Relaxed structures from a DFT study of interstitial O in amorphous In-Ga oxide (In:Ga = 1:1)

They can include metastable forms and reference structures, such as a clean host or a free molecule. Learned potentials proposed many of the starting structures, and made any amorphous part.

A periodic cell (Ga36In36O109), relaxed in r2SCAN:
181
Lattice="13.3057 0 0 0 13.3057 0 0 0 13.3057" pbc="T T T"
In 11.037 12.921 0.038
In 8.747 6.224 0.111
O 11.622 10.848 0.105
O 10.245 7.688 0.325
O 5.251 2.922 0.418
In 0.591 1.59 0.556
O 2.392 5.634 0.595
O 8.05 4.209 0.719
In 5.986 8.316 0.702
O 6.628 6.272 0.81
O 6.074 10.407 0.833
Ga 11.857 4.062 0.886
Ga 9.162 2.787 1.069
In 2.923 7.5 1.065
Ga 2.274 10.869 1.22
O 12.656 5.654 1.312
Ga 7.915 13.303 1.346
Ga 3.636 2.921 1.351
O 12.153 0.579 1.532
O 1.809 9.121 1.531
In 12.902 9.605 1.529
O 9.5 12.468 1.45
O 9.36 9.621 1.826
O 4.209 1.248 1.989
O 7.995 1.719 1.962
O 0.03 3.16 1.966
O 10.551 3.505 2.015
In 1.194 4.962 2.106
O 0.643 11.29 2.061
O 1.39 0.609 2.256
O 4.564 7.932 2.29
O 3.58 11.662 2.272
O 9.188 6.263 2.397
Ga 9.912 7.98 2.503
O 6.585 12.945 2.545
In 7.124 5.248 2.6
O 11.804 8.191 2.629
O 2.825 3.755 2.749
Ga 9.803 11.168 2.718
Ga 12.963 12.679 2.659
Ga 3.049 0.065 2.804
In 6.072 1.792 2.831
In 5.607 11.11 2.828
O 5.549 3.858 3.048
O 11.528 11.385 3.313
O 1.059 6.625 3.439
O 6.335 9.264 3.627
In 13.1 2.074 3.739
O 8.234 3.858 3.752
In 10.129 4.65 3.801
Ga 12.618 7.099 3.861
Ga 4.049 4.317 4.033
Ga 5.119 7.755 4.046
O 8.458 11.267 3.972
O 11.959 5.435 4.211
O 6.543 6.544 4.228
O 12.783 0.122 4.344
O 9.338 8.43 4.292
O 3.741 6.111 4.381
O 3.564 0.228 4.594
Ga 7.859 9.583 4.575
O 6.76 1.498 4.787
O 11.425 2.908 4.848
O 2.108 0.44 4.905
O 5.857 11.839 4.897
O 0.97 3.259 4.968
Ga 2.114 6.688 4.982
In 7.659 12.937 4.968
Ga 11.549 12.049 5.137
Ga 7.61 3.041 5.274
O 10.091 13.263 5.392
O 3.962 3.252 5.516
O 12.131 7.944 5.457
O 1.589 8.414 5.536
O 9.085 5.62 5.628
O 4.465 8.361 5.708
Ga 10.484 8.704 5.74
Ga 7.276 5.963 5.794
O 10.556 10.52 5.836
Ga 10.562 1.655 5.892
In 12.881 4.471 5.902
O 2.942 11.141 5.955
In 2.309 2.174 6.219
O 6.58 4.277 6.156
Ga 2.984 9.386 6.176
O 8.98 2.533 6.347
O 1.08 5.956 6.324
O 7.873 9.732 6.382
In 4.582 12.359 6.372
O 12.745 11.801 6.522
In 1.387 12.497 6.626
In 0.183 7.843 7.079
O 7.869 12.867 7.082
O 0.715 1.172 7.178
O 11.592 5.52 7.24
Ga 9.84 5.976 7.237
In 9.254 11.329 7.214
O 3.195 0.294 7.325
In 4.853 3.932 7.288
O 9.734 7.842 7.289
O 6.864 6.879 7.368
O 11.2 2.05 7.629
O 3.817 5.719 7.635
In 4.69 7.546 7.75
Ga 7.682 8.71 7.924
O 0.23 3.925 7.998
O 2.897 8.792 7.985
O 3.066 3.051 8.145
Ga 12.949 2.152 8.236
O 12.252 9.151 8.229
O 1.133 11.092 8.247
Ga 12.502 11.06 8.289
O 5.517 11.966 8.293
In 9.377 2.784 8.39
O 5.861 9.106 8.378
O 9.071 4.912 8.607
In 2.107 4.966 8.62
O 10.796 11.813 8.589
Ga 6.901 13.274 8.634
O 5.451 1.28 8.688
O 8.828 10.027 8.845
Ga 12.327 5.422 8.928
O 0.53 6.551 8.895
O 6.008 4.175 9.053
In 3.405 1.171 9.197
O 7.851 1.679 9.16
Ga 2.109 9.934 9.23
In 10.427 8.487 9.269
In 7.233 5.813 9.401
Ga 5.291 10.53 9.379
O 8.198 7.731 9.608
Ga 6.241 2.534 9.781
O 11.031 6.543 9.845
O 12.992 1.428 9.906
O 3.561 10.681 10.113
O 12.096 4.134 10.245
O 2.84 6.602 10.245
O 7.685 12.646 10.231
In 9.607 11.497 10.327
O 12.905 11.627 10.282
O 5.744 7.056 10.375
O 9.833 2.783 10.49
O 1.053 9.061 10.49
O 2.25 13.258 10.527
O 1.808 3.953 10.636
Ga 1.17 7.255 10.558
Ga 0.403 13.208 10.685
In 10.042 4.889 10.798
O 4.211 2.172 10.931
Ga 7.005 8.359 10.919
O 6.223 10.028 10.89
O 10.762 9.607 11.013
In 8.53 1.093 11.326
O 10.397 13.27 11.303
In 11.527 1.902 11.355
Ga 0.213 4.338 11.429
O 8.012 5.357 11.427
Ga 4.252 6.634 11.4
O 6.842 2.479 11.539
Ga 3.177 11.914 11.49
In 12.778 10.108 11.639
Ga 3.223 3.534 11.743
O 0.205 6.16 11.681
O 4.538 4.856 11.865
O 4.814 12.582 11.981
O 8.715 11.146 12.22
O 13.001 0.443 12.328
In 6.655 11.45 12.349
In 5.333 1.204 12.53
O 7.731 8.258 12.612
O 12.742 3.202 12.697
In 6.438 4.359 12.665
O 10.663 5.126 12.806
O 4.285 7.854 12.766
O 2.053 11.338 12.772
O 7.193 0.158 12.957
O 9.898 1.75 13.039
In 12.051 6.827 13.042
O 13.074 8.596 13.01
In 9.701 9.584 13.006
O 2.442 2.662 13.242

A periodic cell (Ga36In36O109), relaxed in HSE06:
181
Lattice="13.3057 0 0 0 13.3057 0 0 0 13.3057" pbc="T T T"
In 11.056 12.898 0.041
In 8.731 6.222 0.101
O 11.621 10.836 0.091
O 10.226 7.684 0.314
O 5.251 2.863 0.395
In 0.586 1.589 0.579
O 2.345 5.706 0.565
O 8.035 4.212 0.704
In 5.986 8.301 0.693
O 6.638 6.275 0.826
O 6.075 10.383 0.842
Ga 11.855 4.056 0.887
Ga 9.154 2.798 1.05
In 2.933 7.532 1.065
Ga 2.267 10.891 1.228
Ga 7.918 0.008 1.308
O 12.647 5.645 1.296
Ga 3.654 2.903 1.367
O 9.496 12.465 1.428
O 12.157 0.56 1.517
O 1.808 9.14 1.512
In 12.915 9.596 1.509
O 9.376 9.631 1.821
O 7.993 1.721 1.934
O 0.031 3.164 1.978
O 10.535 3.52 1.997
O 4.204 1.279 2.085
In 1.195 4.979 2.064
O 0.621 11.29 2.058
O 1.384 0.611 2.278
O 4.571 7.932 2.29
O 3.582 11.671 2.275
O 9.187 6.275 2.395
Ga 9.914 7.989 2.496
O 6.57 12.948 2.474
In 7.115 5.255 2.601
O 11.808 8.196 2.613
O 2.838 3.815 2.717
Ga 9.795 11.183 2.715
Ga 12.941 12.674 2.672
Ga 3.043 0.064 2.816
In 6.095 1.786 2.832
In 5.617 11.131 2.821
O 5.549 3.853 3.04
O 11.506 11.407 3.332
O 1.045 6.627 3.416
O 8.237 3.882 3.746
O 6.316 9.301 3.657
In 13.13 2.078 3.753
In 10.125 4.669 3.777
Ga 12.61 7.103 3.854
Ga 4.048 4.327 4.024
Ga 5.12 7.771 4.045
O 8.45 11.283 3.97
O 11.936 5.452 4.216
O 6.536 6.552 4.226
O 12.753 0.146 4.334
O 9.337 8.455 4.282
O 3.73 6.116 4.396
O 3.47 0.196 4.616
Ga 7.858 9.599 4.578
O 6.82 1.501 4.763
O 11.441 2.919 4.823
O 5.855 11.914 4.878
O 2.082 0.456 4.981
O 0.962 3.236 5.017
Ga 2.092 6.697 4.958
In 7.687 12.943 4.999
Ga 11.543 12.069 5.152
Ga 7.632 3.057 5.27
O 12.12 7.959 5.442
O 10.091 13.288 5.387
O 3.943 3.277 5.519
O 1.587 8.42 5.539
O 9.076 5.626 5.633
O 4.453 8.373 5.701
Ga 10.475 8.712 5.736
Ga 7.275 5.965 5.787
Ga 10.577 1.677 5.867
In 12.873 4.475 5.893
O 10.559 10.528 5.853
O 2.943 11.147 5.997
O 6.568 4.28 6.129
Ga 2.971 9.392 6.184
In 2.318 2.185 6.263
O 9.007 2.563 6.338
O 1.021 5.985 6.273
O 7.882 9.715 6.388
In 4.586 12.35 6.375
O 12.747 11.84 6.537
In 1.402 12.51 6.68
In 0.167 7.838 7.057
O 7.895 12.833 7.088
O 11.577 5.47 7.241
Ga 9.838 5.967 7.241
In 9.261 11.297 7.241
O 3.247 0.301 7.347
O 0.784 1.172 7.287
In 4.838 3.994 7.264
O 9.748 7.832 7.283
O 6.847 6.871 7.36
O 11.235 2.067 7.6
O 3.791 5.74 7.667
In 4.686 7.556 7.714
Ga 7.675 8.697 7.931
O 0.262 3.934 8.009
O 2.913 8.8 7.988
O 3.109 3.063 8.165
O 12.256 9.14 8.217
O 1.125 11.071 8.247
Ga 12.963 2.169 8.263
Ga 12.502 11.051 8.281
O 5.554 11.922 8.266
In 9.431 2.791 8.376
O 5.859 9.077 8.398
O 9.062 4.901 8.604
O 10.796 11.778 8.609
Ga 6.923 13.237 8.635
In 2.122 4.948 8.69
O 5.481 1.205 8.808
Ga 12.336 5.425 8.918
O 0.539 6.548 8.883
O 8.836 9.999 8.851
O 6.022 4.169 9.013
O 7.901 1.677 9.095
In 3.42 1.179 9.216
Ga 2.109 9.927 9.234
In 10.431 8.479 9.258
In 7.23 5.81 9.406
Ga 5.286 10.515 9.377
O 8.179 7.717 9.602
Ga 6.34 2.537 9.707
O 11.011 6.533 9.808
O 12.959 1.423 9.923
O 3.56 10.684 10.107
O 12.089 4.141 10.231
O 7.751 12.656 10.206
O 2.822 6.572 10.285
In 9.614 11.48 10.339
O 12.924 11.623 10.296
O 5.746 7.026 10.403
O 9.851 2.771 10.479
O 1.054 9.051 10.489
O 2.248 13.243 10.509
Ga 1.158 7.247 10.556
O 1.792 3.955 10.674
Ga 0.405 13.213 10.694
In 10.041 4.883 10.788
Ga 6.991 8.349 10.916
O 6.224 10.027 10.887
O 4.132 2.141 10.981
O 10.761 9.59 11.004
In 8.551 1.081 11.311
O 10.405 13.248 11.335
In 11.521 1.888 11.38
Ga 0.183 4.345 11.432
O 8.008 5.332 11.418
Ga 4.25 6.61 11.42
O 6.849 2.469 11.488
Ga 3.184 11.919 11.484
In 12.762 10.092 11.62
O 0.158 6.168 11.659
Ga 3.202 3.52 11.783
O 4.533 4.835 11.898
O 4.829 12.562 11.978
O 8.693 11.098 12.2
O 13.019 0.459 12.338
In 6.646 11.418 12.374
In 5.357 1.191 12.453
O 7.714 8.24 12.607
O 12.724 3.206 12.701
In 6.436 4.321 12.653
O 10.647 5.142 12.787
O 4.293 7.845 12.771
O 2.083 11.361 12.785
O 7.208 0.144 12.912
O 9.886 1.764 13.02
In 12.034 6.826 13.048
O 13.048 8.594 12.998
In 9.707 9.58 13.008
O 2.418 2.683 13.295

A periodic cell (Ga36In36O109, charge -1, net moment 1 μB), relaxed in r2SCAN:
181
Lattice="13.3057 0 0 0 13.3057 0 0 0 13.3057" pbc="T T T"
In 11 12.926 0.001
O 2.336 2.731 0.082
In 8.712 6.23 0.053
O 11.594 10.849 0.086
O 10.212 7.705 0.303
O 2.177 5.849 0.402
O 5.238 2.677 0.543
In 0.51 1.625 0.582
O 8.03 4.21 0.707
In 5.956 8.317 0.711
Ga 11.817 4.098 0.85
O 6.616 6.281 0.798
O 6.004 10.401 0.872
Ga 9.156 2.786 1.02
In 2.858 7.616 1.052
Ga 7.871 0.019 1.24
O 12.575 5.703 1.294
Ga 2.249 10.983 1.326
O 9.442 12.46 1.397
O 12.065 0.613 1.507
Ga 3.58 2.824 1.455
In 12.891 9.652 1.54
O 1.796 9.228 1.665
O 9.301 9.639 1.809
O 8.022 1.704 1.919
O 13.29 3.232 1.941
O 10.522 3.527 1.97
In 1.159 5.041 1.984
O 0.56 11.396 2.025
O 6.4 13.014 2.25
O 4.536 7.922 2.282
O 1.258 0.747 2.394
O 9.181 6.286 2.365
O 4.019 1.403 2.537
Ga 9.882 8.005 2.477
O 3.455 11.814 2.467
O 2.863 4.019 2.629
In 7.142 5.31 2.608
O 11.771 8.235 2.619
In 6.065 1.839 2.725
Ga 9.712 11.196 2.706
Ga 12.819 12.713 2.662
In 5.531 11.227 2.855
O 5.577 3.933 3.039
Ga 2.839 0.152 3.184
O 11.444 11.407 3.292
O 1.053 6.7 3.355
In 13.146 2.077 3.712
O 8.261 3.894 3.703
O 6.239 9.363 3.669
In 10.151 4.66 3.776
Ga 12.608 7.125 3.826
O 8.343 11.318 3.94
Ga 4.057 4.407 3.988
Ga 5.091 7.789 4.051
O 11.975 5.455 4.172
O 6.567 6.629 4.223
O 9.296 8.467 4.266
O 12.761 0.117 4.359
O 3.755 6.198 4.38
Ga 7.806 9.605 4.568
O 6.833 1.538 4.651
O 11.464 2.921 4.798
O 5.729 12.135 4.827
O 1.027 3.252 4.918
Ga 2.102 6.769 4.903
O 2.662 0.323 4.986
In 7.653 12.994 5.042
Ga 11.532 12.044 5.138
Ga 7.629 3.069 5.216
O 10.095 13.277 5.346
O 3.893 3.32 5.433
O 12.129 7.966 5.429
O 1.627 8.494 5.499
O 9.088 5.649 5.601
O 4.489 8.379 5.74
Ga 10.467 8.694 5.707
Ga 10.6 1.661 5.832
In 12.928 4.465 5.843
Ga 7.278 5.985 5.78
O 10.517 10.515 5.8
O 3.049 11.195 6.027
O 6.597 4.295 6.102
In 2.349 2.106 6.164
O 1.045 6.018 6.214
Ga 3.036 9.438 6.195
O 9.022 2.559 6.261
O 7.832 9.722 6.381
In 4.554 12.679 6.419
O 12.778 11.72 6.461
In 1.409 12.485 6.566
O 0.612 1.175 6.928
O 5.573 1.395 7.028
In 0.228 7.871 7.036
O 7.957 12.863 7.092
In 4.901 3.734 7.206
O 11.57 5.414 7.188
Ga 9.843 5.961 7.226
In 9.247 11.28 7.226
O 9.742 7.829 7.259
O 6.856 6.868 7.367
O 3.026 0.256 7.56
O 11.209 2.025 7.588
O 3.866 5.616 7.626
In 4.654 7.484 7.73
Ga 7.641 8.683 7.923
O 0.274 3.9 7.96
O 2.855 8.749 7.977
Ga 12.979 2.112 8.148
O 3.071 2.989 8.145
O 12.27 9.115 8.21
Ga 12.527 11.019 8.25
O 1.129 11.075 8.229
O 5.59 11.92 8.191
In 9.38 2.779 8.308
O 5.822 9.042 8.418
In 2.173 4.904 8.641
O 9.027 4.892 8.572
O 10.831 11.751 8.56
Ga 6.885 13.287 8.587
O 0.563 6.506 8.838
O 8.832 9.977 8.839
Ga 12.351 5.38 8.855
O 7.787 1.733 9.005
O 5.94 4.14 9.04
In 10.428 8.464 9.24
Ga 2.109 9.927 9.217
Ga 5.289 10.548 9.33
In 3.342 1.206 9.355
In 7.186 5.784 9.398
O 5.431 0.944 9.485
O 8.165 7.7 9.604
O 11.008 6.497 9.727
O 13.032 1.384 9.829
Ga 6.295 2.539 9.761
O 3.561 10.677 10.097
O 7.845 12.675 10.099
O 12.059 4.096 10.181
O 2.847 6.556 10.267
In 9.634 11.479 10.302
O 12.912 11.599 10.297
O 9.811 2.738 10.417
O 5.726 7.007 10.436
Ga 1.171 7.228 10.505
O 1.061 9.037 10.479
O 2.228 13.212 10.636
O 1.753 3.988 10.684
In 10.009 4.871 10.736
Ga 0.394 13.181 10.7
Ga 6.966 8.358 10.898
O 6.231 10.054 10.853
O 10.771 9.564 11.003
O 3.981 2.228 11.119
In 8.544 1.071 11.262
In 11.538 1.897 11.275
O 10.439 13.256 11.267
Ga 0.128 4.377 11.4
O 7.99 5.322 11.408
O 6.841 2.526 11.536
Ga 4.228 6.627 11.466
Ga 3.167 11.847 11.531
O 0.08 6.202 11.577
In 12.784 10.081 11.641
Ga 3.094 3.618 11.897
O 4.483 4.866 12.055
O 4.785 12.494 12.079
O 8.693 11.14 12.184
O 12.983 0.482 12.318
In 5.33 1.16 12.345
In 6.625 11.395 12.401
O 7.693 8.278 12.599
O 12.688 3.227 12.664
In 6.385 4.288 12.738
O 10.634 5.157 12.742
O 7.22 0.15 12.812
O 4.254 7.913 12.766
O 2.067 11.279 12.837
O 9.885 1.758 12.976
In 12.022 6.874 13.016
O 13.112 8.61 13.046
In 9.679 9.598 12.991

A periodic cell (Ga36In36O109, charge -1, net moment 1 μB), relaxed in HSE06:
181
Lattice="13.3057 0 0 0 13.3057 0 0 0 13.3057" pbc="T T T"
In 8.7 6.233 0.05
In 11.011 12.91 0.01
O 2.337 2.726 0.088
O 11.594 10.844 0.073
O 10.199 7.702 0.277
O 2.187 5.872 0.433
O 5.23 2.655 0.516
In 0.515 1.623 0.589
O 8.02 4.22 0.693
In 5.957 8.312 0.706
Ga 11.819 4.092 0.845
O 6.629 6.293 0.82
O 6.006 10.39 0.882
Ga 9.148 2.799 1.006
In 2.879 7.628 1.059
Ga 7.868 0.029 1.223
O 12.585 5.689 1.275
Ga 2.242 10.997 1.341
O 9.434 12.462 1.384
O 12.077 0.591 1.492
Ga 3.589 2.814 1.452
In 12.904 9.636 1.513
O 1.795 9.231 1.626
O 9.323 9.649 1.803
O 7.998 1.718 1.882
O 13.292 3.227 1.942
O 10.512 3.539 1.955
In 1.164 5.042 1.98
O 0.545 11.373 2.048
O 6.411 13.009 2.247
O 4.544 7.938 2.285
O 1.261 0.74 2.388
O 9.182 6.301 2.366
O 4.027 1.404 2.548
Ga 9.883 8.016 2.48
O 3.452 11.815 2.485
O 2.86 4.009 2.622
In 7.129 5.314 2.611
O 11.776 8.234 2.6
In 6.069 1.829 2.731
Ga 9.706 11.209 2.704
Ga 12.814 12.706 2.67
In 5.53 11.239 2.857
O 5.571 3.925 3.031
Ga 2.838 0.16 3.193
O 11.423 11.436 3.311
O 1.035 6.691 3.357
In 13.147 2.083 3.712
O 8.259 3.918 3.703
O 6.228 9.389 3.695
In 10.142 4.675 3.755
Ga 12.596 7.127 3.823
Ga 4.05 4.405 3.981
O 8.348 11.329 3.951
Ga 5.092 7.799 4.052
O 11.948 5.467 4.18
O 6.553 6.626 4.225
O 12.75 0.139 4.348
O 9.297 8.492 4.261
O 3.735 6.195 4.37
O 6.883 1.54 4.628
Ga 7.804 9.621 4.575
O 11.464 2.927 4.782
O 5.727 12.154 4.827
O 1.004 3.232 4.945
Ga 2.086 6.768 4.899
O 2.643 0.332 4.991
Ga 11.524 12.066 5.148
In 7.649 12.993 5.053
Ga 7.639 3.08 5.215
O 3.87 3.35 5.447
O 12.115 7.981 5.413
O 10.099 13.299 5.361
O 1.621 8.483 5.524
O 9.073 5.652 5.612
O 4.468 8.372 5.735
Ga 10.455 8.707 5.71
Ga 10.6 1.683 5.826
In 12.915 4.465 5.838
Ga 7.268 5.984 5.782
O 10.521 10.527 5.823
O 3.044 11.194 6.028
O 6.579 4.294 6.083
In 2.355 2.104 6.168
O 1.004 6.027 6.19
Ga 3.024 9.439 6.205
O 9.031 2.587 6.265
O 7.847 9.706 6.388
In 4.561 12.645 6.431
O 12.782 11.751 6.463
In 1.421 12.49 6.587
O 0.654 1.171 6.981
O 5.555 1.395 7.004
In 0.196 7.857 7.018
O 7.946 12.829 7.089
In 4.888 3.771 7.205
O 11.566 5.399 7.189
Ga 9.842 5.955 7.227
In 9.249 11.27 7.245
O 9.757 7.822 7.258
O 6.841 6.865 7.367
O 3.058 0.241 7.562
O 11.22 2.046 7.577
O 3.85 5.628 7.658
In 4.65 7.49 7.715
Ga 7.63 8.682 7.933
O 0.283 3.902 7.967
O 2.889 8.772 7.988
Ga 12.983 2.118 8.158
O 3.089 2.985 8.152
O 12.27 9.107 8.197
Ga 12.527 11.012 8.229
O 1.123 11.053 8.215
O 5.591 11.917 8.209
In 9.398 2.783 8.308
O 5.815 9.037 8.424
O 9.027 4.888 8.576
O 10.835 11.726 8.576
Ga 6.898 13.279 8.597
In 2.173 4.884 8.67
O 0.567 6.499 8.835
O 8.838 9.966 8.842
Ga 12.351 5.384 8.852
O 7.802 1.735 8.968
O 5.96 4.135 9.022
In 10.429 8.461 9.23
Ga 2.105 9.926 9.224
In 3.377 1.194 9.345
Ga 5.275 10.539 9.338
In 7.187 5.784 9.404
O 5.459 0.939 9.512
O 8.146 7.7 9.598
Ga 6.327 2.535 9.735
O 10.995 6.497 9.715
O 13.005 1.381 9.836
O 3.551 10.685 10.105
O 7.897 12.697 10.084
O 12.057 4.11 10.179
O 2.837 6.543 10.295
In 9.639 11.471 10.311
O 12.946 11.599 10.306
O 9.825 2.729 10.413
O 5.728 6.992 10.447
Ga 1.164 7.221 10.504
O 1.055 9.028 10.473
O 2.236 13.218 10.62
O 1.751 3.992 10.702
In 10.012 4.868 10.735
Ga 0.402 13.192 10.704
Ga 6.955 8.354 10.9
O 6.221 10.052 10.857
O 10.767 9.562 10.988
O 3.97 2.209 11.117
In 8.56 1.066 11.269
In 11.536 1.885 11.291
O 10.443 13.239 11.3
Ga 0.119 4.378 11.4
O 7.997 5.317 11.403
O 6.854 2.52 11.517
Ga 4.23 6.61 11.473
Ga 3.17 11.865 11.536
O 0.071 6.201 11.58
In 12.764 10.072 11.616
Ga 3.098 3.597 11.899
O 4.489 4.849 12.061
O 4.797 12.493 12.078
O 8.671 11.099 12.164
O 12.998 0.501 12.319
In 5.344 1.153 12.306
In 6.614 11.375 12.417
O 7.673 8.268 12.598
O 12.68 3.228 12.662
In 6.387 4.262 12.727
O 10.627 5.164 12.733
O 7.223 0.132 12.794
O 4.265 7.895 12.774
O 2.092 11.325 12.863
O 9.876 1.769 12.967
In 12.011 6.866 13.018
O 13.076 8.61 13.023
In 9.686 9.598 12.991

A periodic cell (Ga36In36O109, charge -2), relaxed in r2SCAN:
181
Lattice="13.3057 0 0 0 13.3057 0 0 0 13.3057" pbc="T T T"
In 8.702 6.239 0.056
O 11.611 10.879 0.1
O 10.216 7.7 0.312
O 5.257 2.605 0.44
O 2.137 5.902 0.416
In 0.538 1.653 0.54
O 8.003 4.215 0.69
In 5.981 8.323 0.741
Ga 11.81 4.112 0.847
O 6.662 6.342 0.849
O 6.067 10.387 0.902
Ga 9.149 2.799 0.996
In 2.874 7.638 1.067
Ga 7.867 0.033 1.205
O 12.572 5.712 1.33
Ga 2.223 11.005 1.273
Ga 3.62 2.814 1.351
O 9.441 12.48 1.403
O 12.064 0.635 1.474
In 12.88 9.671 1.558
O 1.796 9.251 1.65
O 9.305 9.635 1.81
O 8.021 1.712 1.902
O 13.296 3.239 1.922
O 10.515 3.525 1.968
In 1.172 5.043 1.995
O 0.564 11.403 2.057
O 1.241 0.751 2.343
O 4.529 7.943 2.312
O 6.437 12.999 2.272
O 9.203 6.276 2.389
O 3.454 11.819 2.403
O 4.012 1.409 2.492
Ga 9.878 8.004 2.489
O 2.884 3.984 2.559
In 7.127 5.298 2.602
O 11.77 8.233 2.616
Ga 12.803 12.731 2.631
In 6.061 1.816 2.697
Ga 9.692 11.201 2.693
In 5.522 11.217 2.822
O 5.573 3.906 2.987
Ga 2.826 0.156 3.116
O 11.429 11.407 3.275
O 1.048 6.657 3.417
In 13.126 2.085 3.681
O 8.239 3.89 3.71
O 6.218 9.373 3.702
In 10.124 4.672 3.762
Ga 12.598 7.111 3.815
O 8.333 11.324 3.937
Ga 4.054 4.344 3.958
Ga 5.085 7.776 4.072
O 11.951 5.451 4.192
O 6.568 6.628 4.222
O 12.708 0.138 4.327
O 9.281 8.479 4.271
O 3.749 6.138 4.368
Ga 7.794 9.622 4.583
O 6.795 1.53 4.652
O 11.439 2.92 4.802
O 5.728 12.126 4.805
O 2.572 0.298 4.906
O 1.007 3.253 4.886
Ga 2.112 6.674 4.962
In 7.657 13.006 5.03
Ga 11.503 12.041 5.113
Ga 7.572 3.073 5.216
O 3.936 3.278 5.419
O 12.106 7.988 5.397
O 10.056 13.271 5.351
O 9.087 5.644 5.603
O 1.595 8.375 5.589
Ga 10.448 8.718 5.713
Ga 10.556 1.663 5.824
In 12.881 4.431 5.844
Ga 7.271 5.985 5.785
O 4.472 8.325 5.764
O 10.482 10.539 5.807
O 2.977 11.092 5.889
In 2.349 2.095 6.109
O 6.559 4.314 6.096
Ga 2.997 9.352 6.226
O 8.972 2.549 6.259
O 1.082 5.901 6.287
O 7.821 9.76 6.393
O 12.778 11.686 6.398
In 4.522 12.415 6.386
In 1.394 12.471 6.471
O 0.618 1.137 6.903
In 0.121 7.752 7.039
O 7.861 12.852 7.099
O 11.633 5.632 7.166
Ga 9.846 5.981 7.216
In 4.855 3.805 7.273
O 9.712 7.85 7.259
In 9.237 11.328 7.259
O 3.099 0.181 7.426
O 6.882 6.889 7.368
O 11.169 1.995 7.573
O 3.828 5.655 7.637
In 4.692 7.482 7.807
O 5.342 1.88 7.945
O 0.112 3.88 7.928
Ga 7.687 8.686 7.919
O 2.86 3.006 8.045
O 2.956 8.803 8.034
Ga 12.956 2.062 8.109
O 12.257 9.098 8.185
O 1.149 11.05 8.162
Ga 12.554 11 8.202
O 5.55 11.901 8.189
In 9.33 2.756 8.311
O 5.868 9.059 8.435
In 2.066 4.894 8.513
O 10.885 11.756 8.545
O 9.085 4.887 8.561
Ga 6.889 13.192 8.723
O 8.885 9.973 8.837
Ga 12.313 5.377 8.872
O 0.552 6.486 8.869
O 7.806 1.632 9.047
O 5.997 4.22 9.12
In 3.622 1.172 9.161
Ga 2.104 9.946 9.232
In 10.446 8.465 9.258
In 7.229 5.796 9.43
Ga 5.26 10.528 9.355
Ga 6.184 2.438 9.596
O 8.19 7.713 9.618
O 13.027 1.378 9.798
O 11.004 6.504 9.767
O 5.594 0.539 10.052
O 3.551 10.697 10.13
O 8.003 12.574 10.073
O 12.06 4.112 10.215
O 2.883 6.633 10.292
In 9.749 11.454 10.334
O 13.01 11.624 10.285
O 9.835 2.736 10.395
O 5.739 7.049 10.441
Ga 1.196 7.229 10.527
O 1.046 9.04 10.465
O 1.746 4.068 10.639
O 2.335 13.277 10.571
Ga 0.493 13.224 10.666
In 10.024 4.853 10.765
O 4.087 2.358 10.892
Ga 6.983 8.387 10.901
O 6.231 10.082 10.868
O 10.836 9.586 11.012
In 8.533 1.074 11.206
In 11.563 1.891 11.259
O 10.475 13.267 11.272
O 6.878 2.537 11.422
Ga 0.145 4.403 11.413
O 8.034 5.352 11.432
Ga 4.254 6.652 11.488
O 0.081 6.227 11.599
Ga 3.162 11.896 11.551
In 12.867 10.147 11.678
Ga 3.135 3.63 11.768
In 5.34 1.102 12.149
O 4.491 4.897 12.101
O 8.718 11.136 12.207
O 13.046 0.505 12.283
In 6.632 11.399 12.425
O 4.697 12.426 12.38
In 6.409 4.192 12.635
O 7.714 8.298 12.593
O 12.7 3.243 12.664
O 7.242 0.138 12.774
O 10.65 5.155 12.772
O 4.282 7.937 12.798
O 1.954 11.286 12.778
O 9.883 1.774 12.957
In 12.039 6.888 13.045
In 9.701 9.592 12.992
O 13.105 8.637 13.065
O 2.383 2.717 13.27
In 10.983 12.946 13.302
